Relaxed crystal structures

Tm2Cu2In (P4/mbm), relaxed in r2SCAN:
{"group": "P4/mbm", "cell": {"a": 7.392, "c": 3.671}, "sites": [["Tm", "4g", 0.1712, 0.6712, 0], ["Cu", "4h", 0.3791, 0.8791, 0.5], ["In", "2b", 0, 0, 0.5]]}

TmCu2In (Fm-3m), relaxed in r2SCAN:
{"group": "Fm-3m", "cell": {"a": 6.518}, "sites": [["Tm", "4a", 0, 0, 0], ["In", "4b", 0.5, 0.5, 0.5], ["Cu", "8c", 0.25, 0.25, 0.25]]}

ScCu3ZnIn (R3m), relaxed in r2SCAN:
{"group": "R3m", "cell": {"a": 5.042, "c": 12.165}, "sites": [["Sc", "3a", 0, 0, 0], ["In", "3a", 0, 0, 0.2487], ["Zn", "3a", 0, 0, 0.6249], ["Cu", "9b", 0.5003, 0.4997, 0.1242]]}

MgCu3ZnIn (R3m), relaxed in r2SCAN:
{"group": "R3m", "cell": {"a": 5.016, "c": 12.009}, "sites": [["Mg", "3a", 0, 0, 0], ["In", "3a", 0, 0, 0.2483], ["Zn", "3a", 0, 0, 0.6247], ["Cu", "9b", 0.5002, 0.4998, 0.1239]]}

Cu3CdZnIn (R3m), relaxed in r2SCAN:
{"group": "R3m", "cell": {"a": 5.08, "c": 11.945}, "sites": [["Cd", "3a", 0, 0, 0], ["In", "3a", 0, 0, 0.2498], ["Zn", "3a", 0, 0, 0.626], ["Cu", "9b", 0.5, 0.5, 0.1256]]}

Cu3CdZnIn (P63mc), relaxed in r2SCAN:
{"group": "P6_3mc", "cell": {"a": 5.106, "c": 7.871}, "sites": [["Cd", "2b", "1/3", "2/3", 0.0625], ["In", "2b", "1/3", "2/3", 0.4402], ["Zn", "2a", 0, 0, 0.0035], ["Cu", "6c", 0.8302, 0.1698, 0.253]]}

Cu3CdZnIn (Pmma), relaxed in r2SCAN:
{"group": "Pmma", "cell": {"a": 5.008, "b": 5.028, "c": 7.083}, "sites": [["Cd", "2e", 0.25, 0, 0.1289], ["In", "2f", 0.25, 0.5, 0.3817], ["Zn", "2b", 0, 0.5, 0], ["Cu", "2c", 0, 0, 0.5], ["Cu", "4k", 0.25, 0.2479, 0.7508]]}
